Relaxed structures from a DFT study of one Cu atom on free-standing monolayer 1H-NbS2 with one S vacancy in the upper face

They can include metastable forms and reference structures, such as a clean host or a free molecule. Learned potentials proposed many of the starting structures, and made any amorphous part.

A slab (CuNb16S31), relaxed in rev-vdW-DF2:
48
Lattice="13.3287 0 0 -6.6643 11.543 0 0 0 17" pbc="T T F"
S 9.933 0.016 6.797
S 5.021 2.911 6.845
S 8.303 2.909 6.846
S 11.623 2.942 6.796
S 1.672 2.962 6.78
S -0.009 5.782 6.846
S 6.661 5.751 6.848
S -4.948 8.611 6.803
S 4.941 8.625 6.782
S 1.659 8.67 6.846
S -3.257 11.532 6.803
S 6.664 0.021 6.903
S 3.33 5.78 6.895
S 9.983 5.771 6.904
S -1.674 8.668 6.854
S 13.293 0.026 7.13
Nb 1.813 1.038 8.272
Nb 11.497 1.063 8.336
Nb 6.678 9.463 8.277
Nb 4.986 1.023 8.431
Nb 8.349 1.032 8.436
Nb -0.01 3.832 8.381
Nb 3.358 3.806 8.42
Nb 9.951 3.806 8.436
Nb 6.662 3.856 8.442
Nb 5.052 6.745 8.421
Nb 8.276 6.727 8.432
Nb -1.65 6.756 8.43
Nb 1.633 6.759 8.425
Nb -3.327 9.622 8.411
Nb -0.005 9.602 8.43
Nb 3.346 9.644 8.382
S 1.62 2.851 9.939
S 5.01 8.724 9.943
S 6.664 0.013 9.968
S -1.639 2.864 9.973
S 4.997 2.909 10.019
S 8.316 2.901 10.032
S -0.004 5.743 9.982
S 3.326 5.781 9.953
S 6.651 5.771 10.018
S 9.99 5.775 9.968
S -4.992 8.676 10.019
S -1.68 8.672 9.999
S 1.693 8.685 9.983
S -3.337 11.539 10.015
S 3.369 11.541 9.974
Cu -5.586 10.934 10.22

A slab (CuNb16S31), relaxed in rev-vdW-DF2:
48
Lattice="13.3287 0 0 -6.6643 11.543 0 0 0 17" pbc="T T F"
S 3.388 0.003 6.481
S 1.692 2.935 6.475
S 5.029 2.895 6.525
S 6.672 5.74 6.524
S -0.013 5.753 6.538
S 4.968 8.61 6.474
S 8.357 8.607 6.48
S -1.675 8.662 6.539
S 1.675 8.677 6.538
S 6.691 0.024 6.623
S 9.955 0.034 6.608
S 8.316 2.894 6.63
S 11.613 2.905 6.608
S 9.989 5.736 6.623
S 3.335 5.77 6.553
S 13.31 0.011 7.127
Nb 1.888 1.095 8.038
Nb 6.66 9.36 8.036
Nb 4.976 1.02 8.126
Nb 0.036 3.844 8.102
Nb 3.368 3.821 8.095
Nb 6.622 3.872 8.132
Nb -1.642 6.749 8.121
Nb 1.651 6.741 8.09
Nb 5.039 6.716 8.095
Nb 8.27 6.724 8.126
Nb -3.349 9.628 8.079
Nb -0.001 9.591 8.121
Nb 3.354 9.59 8.101
Nb 8.33 1.009 8.212
Nb 11.465 1.077 8.19
Nb 9.956 3.825 8.212
S 3.328 5.774 9.635
S 1.681 2.884 9.675
S 4.978 2.904 9.709
S -3.337 5.804 9.688
S 0.019 5.771 9.672
S 6.639 5.78 9.709
S 1.677 8.642 9.671
S 5.008 8.645 9.673
S -5.003 8.688 9.671
S -1.698 8.676 9.676
S -3.361 11.531 9.672
S -0.03 11.531 9.689
S -1.542 2.964 9.805
S 8.198 2.963 9.828
S 3.327 11.396 9.804
Cu 9.992 1.926 10.526

A slab (CuNb16S31), relaxed in rev-vdW-DF2:
48
Lattice="13.3287 0 0 -6.6643 11.543 0 0 0 17" pbc="T T F"
Cu 5.121 10.656 6.643
S 9.827 0.056 6.958
S 4.959 8.487 6.955
S -1.689 2.961 7.09
S -4.944 8.602 7.087
S 1.643 8.641 7.122
S 3.386 0.022 7.151
S 6.634 0.019 7.204
S 1.709 2.925 7.151
S 5.011 2.9 7.172
S 8.289 2.915 7.153
S 3.33 5.743 7.206
S 6.664 5.729 7.152
S 0.002 5.754 7.162
S 9.991 5.772 7.2
S -1.68 8.666 7.165
S 0.087 0.053 7.799
Nb 11.403 1.098 8.614
Nb 6.651 9.33 8.604
Nb 3.305 9.61 8.631
Nb 8.332 1.017 8.727
Nb 0.001 3.832 8.715
Nb 9.96 3.806 8.726
Nb -1.637 6.742 8.733
Nb 1.653 6.747 8.73
Nb 5.042 6.713 8.73
Nb 8.274 6.722 8.726
Nb -3.34 9.629 8.715
Nb 0.013 9.606 8.726
Nb 4.987 1.025 8.769
Nb 1.943 1.121 8.779
Nb 3.374 3.813 8.772
Nb 6.661 3.852 8.751
S 4.977 8.689 10.223
S 3.341 11.513 10.227
S 6.678 0.001 10.279
S 11.68 2.849 10.275
S 8.322 2.886 10.319
S 0 5.749 10.296
S 3.337 5.789 10.284
S 6.656 5.77 10.323
S 9.991 5.772 10.266
S -1.682 8.668 10.289
S 1.705 8.68 10.267
S 8.304 8.696 10.269
S 1.648 2.921 10.357
S 5.022 2.904 10.356
S -3.309 11.514 10.356

A slab (CuNb16S31), relaxed in rev-vdW-DF2:
48
Lattice="13.3287 0 0 -6.6643 11.543 0 0 0 17" pbc="T T F"
Cu 11.694 0.944 6.423
S 3.374 0.001 7.36
S 6.66 0.009 7.449
S 1.694 2.932 7.363
S 5.012 2.901 7.396
S 8.312 2.896 7.39
S -1.665 2.975 7.366
S 0.015 5.766 7.423
S 6.658 5.751 7.395
S 9.987 5.77 7.448
S -4.977 8.62 7.358
S 1.679 8.647 7.423
S 4.971 8.609 7.362
S -1.669 8.659 7.415
S 3.255 11.498 7.366
S 3.341 5.766 7.456
S 13.324 0.003 7.906
Nb 1.88 1.088 8.931
Nb 6.662 9.371 8.929
Nb 4.976 1.019 8.983
Nb 8.347 1.018 8.985
Nb 0.024 3.842 8.976
Nb 3.356 3.806 8.99
Nb 6.664 3.848 8.973
Nb 9.957 3.805 8.985
Nb -1.644 6.735 8.99
Nb 1.656 6.739 9.002
Nb 5.047 6.734 8.989
Nb 8.27 6.724 8.982
Nb -3.345 9.627 8.956
Nb 0.01 9.599 8.99
Nb 3.35 9.602 8.975
Nb 11.444 1.088 9.059
S 6.659 0.008 10.519
S 3.344 5.765 10.53
S 9.986 5.772 10.519
S -4.995 8.675 10.546
S -1.689 8.67 10.541
S -3.346 11.531 10.547
S -1.653 2.919 10.577
S 1.657 2.872 10.565
S 5.016 2.896 10.567
S 8.312 2.897 10.564
S 0 5.752 10.559
S 6.664 5.751 10.566
S 1.684 8.668 10.559
S 5.006 8.672 10.563
S 3.31 11.516 10.577

A slab (CuNb16S31), relaxed in rev-vdW-DF2:
48
Lattice="13.3287 0 0 -6.6643 11.543 0 0 0 17" pbc="T T F"
Cu 3.302 9.607 6.358
S 3.378 0 7.426
S 9.943 0.057 7.398
S -1.692 2.941 7.429
S 1.689 2.928 7.428
S -4.963 8.611 7.424
S 5.017 8.588 7.397
S 6.657 0.014 7.507
S 5.011 2.899 7.459
S 8.3 2.911 7.464
S 6.666 5.742 7.461
S -0.001 5.755 7.485
S 3.339 5.762 7.51
S 9.991 5.773 7.52
S 1.62 8.63 7.461
S -1.68 8.663 7.485
S 13.317 0.002 8.015
Nb 4.974 1.02 9.049
Nb 8.332 1.019 9.046
Nb 1.881 1.08 8.988
Nb 11.463 1.112 8.997
Nb 0.004 3.822 9.033
Nb 5.048 6.714 9.048
Nb 6.701 9.378 8.988
Nb -3.345 9.634 9.032
Nb 3.362 3.801 9.053
Nb 6.646 3.847 9.052
Nb 9.954 3.808 9.053
Nb -1.647 6.74 9.059
Nb 1.658 6.715 9.058
Nb 8.274 6.719 9.052
Nb -0.018 9.622 9.055
Nb 3.351 9.633 9.063
S 6.658 0.014 10.588
S 10.003 0.004 10.601
S -1.655 2.889 10.623
S 1.649 2.873 10.618
S 5.005 2.893 10.642
S 8.309 2.899 10.636
S -0.001 5.746 10.618
S 3.341 5.764 10.591
S 6.662 5.755 10.641
S 9.989 5.772 10.593
S -4.993 8.671 10.62
S -1.687 8.67 10.616
S 1.681 8.668 10.585
S 5.006 8.672 10.597
S -3.346 11.536 10.616

A slab (CuNb16S31), relaxed in rev-vdW-DF2:
48
Lattice="13.3287 0 0 -6.6643 11.543 0 0 0 17" pbc="T T F"
Cu -0.003 1.775 6.644
S 1.792 3.005 6.957
S 11.533 3.007 6.961
S 5.036 2.91 7.146
S 8.283 2.91 7.148
S 0.002 5.802 7.12
S 8.338 8.604 7.15
S -3.258 11.527 7.089
S 3.255 11.53 7.091
S 6.661 0.008 7.197
S 3.356 5.79 7.202
S 6.659 5.757 7.168
S 9.966 5.79 7.2
S 4.986 8.604 7.15
S -1.68 8.668 7.163
S 1.682 8.668 7.159
S 6.661 11.443 7.809
Nb 1.91 1.121 8.61
Nb 11.414 1.123 8.618
Nb -0.005 3.877 8.631
Nb 4.98 1.021 8.724
Nb 8.346 1.02 8.724
Nb 3.375 3.823 8.726
Nb 9.945 3.822 8.723
Nb 6.657 3.852 8.747
Nb -1.65 6.732 8.723
Nb 1.651 6.74 8.727
Nb -3.345 9.624 8.714
Nb 0.007 9.594 8.73
Nb 3.347 9.63 8.714
Nb 5.05 6.716 8.769
Nb 8.269 6.714 8.766
Nb 6.665 9.3 8.781
S -1.638 2.901 10.225
S 1.631 2.895 10.223
S 3.289 0.006 10.27
S 6.661 0.007 10.264
S 10.034 0.006 10.274
S 4.997 2.897 10.322
S 8.323 2.897 10.318
S 0 5.732 10.264
S -3.327 5.763 10.276
S 3.32 5.762 10.28
S -1.682 8.668 10.286
S 1.684 8.671 10.292
S 6.66 5.745 10.353
S -4.959 8.652 10.355
S 4.957 8.656 10.356

A slab (CuNb16S31), relaxed in rev-vdW-DF2:
48
Lattice="13.3287 0 0 -6.6643 11.543 0 0 0 17" pbc="T T F"
S -1.67 2.923 6.845
S -4.975 8.645 6.849
S 3.299 11.529 6.846
S 13.319 0.005 6.929
S 1.663 2.918 6.854
S 5.003 2.894 6.909
S 8.311 2.898 6.911
S 0 5.779 6.893
S 6.659 5.762 6.909
S 4.968 8.642 6.852
S -1.664 8.656 6.897
S 1.66 8.653 6.893
S -3.312 11.528 6.851
S 6.66 0.003 6.953
S 3.334 5.77 6.956
S 9.992 5.774 6.952
Nb 1.735 0.999 8.36
Nb 11.583 1.01 8.353
Nb 0 3.845 8.441
Nb 6.668 9.54 8.356
Nb -3.333 9.619 8.442
Nb 3.335 9.621 8.44
Nb 4.959 0.99 8.477
Nb 8.374 0.99 8.476
Nb 3.338 3.8 8.485
Nb 9.995 3.797 8.477
Nb 6.657 3.851 8.491
Nb -1.623 6.748 8.482
Nb 1.632 6.753 8.484
Nb 5.042 6.75 8.484
Nb 8.287 6.751 8.476
Nb 0.008 9.575 8.482
S 6.662 0.008 10.009
S -1.627 2.837 10.012
S 1.618 2.835 10.014
S -0.001 5.742 10.049
S 3.334 5.771 10.017
S 9.988 5.77 10.009
S -5.025 8.718 10.011
S -1.696 8.675 10.043
S 1.693 8.674 10.048
S 5.019 8.724 10.012
S -3.399 11.534 10.012
S 3.395 11.533 10.011
S 4.996 2.886 10.065
S 8.324 2.89 10.057
S 6.663 5.773 10.064
Cu 13.317 0.003 10.155

A slab (CuNb16S31), relaxed in rev-vdW-DF2:
48
Lattice="13.3287 0 0 -6.6643 11.543 0 0 0 17" pbc="T T F"
S 3.415 10.912 6.208
S 5.133 8.489 7.051
S -4.909 8.59 7.187
S 1.526 8.604 7.17
S 3.369 0.046 7.318
S 1.661 2.915 7.338
S -1.678 3.075 7.285
S 6.765 5.65 7.293
S 0.02 5.741 7.349
S 3.376 5.686 7.262
S -1.661 8.668 7.32
S 5.093 2.841 7.373
S -3.303 5.737 7.38
S 6.759 0.068 7.567
S 8.558 2.61 7.556
Nb 10.467 0.991 7.691
S 12.958 0.207 8.133
Nb 3.39 9.512 8.412
Nb 6.757 9.426 8.658
Nb 1.788 1.048 8.849
Nb 1.736 6.719 8.806
Nb 5.054 6.686 8.775
Nb 3.399 3.826 8.889
Nb 6.734 3.835 8.939
Nb 8.354 6.71 8.87
Nb -1.639 6.763 8.905
Nb -3.358 9.649 8.864
Nb -0.04 9.601 8.903
Nb 4.975 0.993 9.002
Nb -0.008 3.878 8.989
Nb 10.113 3.967 9.046
Nb 8.076 1.116 9.517
S 10.167 0.005 9.904
Cu 12.171 1.251 9.931
S 4.994 8.74 10.179
S 1.824 8.75 10.252
S 3.396 5.803 10.384
S 6.67 5.794 10.426
S 0.106 5.88 10.442
S 8.264 8.707 10.392
S 1.716 2.887 10.487
S 5.038 2.922 10.511
S -3.324 5.891 10.515
S -1.689 8.667 10.462
S -3.427 11.533 10.488
S -0.172 11.396 10.709
S 8.416 3.064 10.752
S -1.555 3.203 10.792
